Relaxed crystal structures

Ta6SnSb (Pm-3), relaxed in r2SCAN:
{"group": "Pm-3", "cell": {"a": 5.282}, "sites": [["Ta", "6f", 0.2511, 0, 0.5], ["Sn", "1a", 0, 0, 0], ["Sb", "1b", 0.5, 0.5, 0.5]]}

Y2Ta3Ge4 (Pnma), relaxed in r2SCAN:
{"group": "Pnma", "cell": {"a": 6.976, "b": 13.463, "c": 7.149}, "sites": [["Y", "8d", -0.0044, 0.0952, 0.1736], ["Ta", "4c", 0.3348, 0.25, -0.0145], ["Ta", "8d", 0.341, 0.8732, 0.1714], ["Ge", "4c", 0.1932, 0.25, 0.3629], ["Ge", "4c", 0.9593, 0.25, -0.1208], ["Ge", "8d", 0.1753, 0.9581, 0.4608]]}
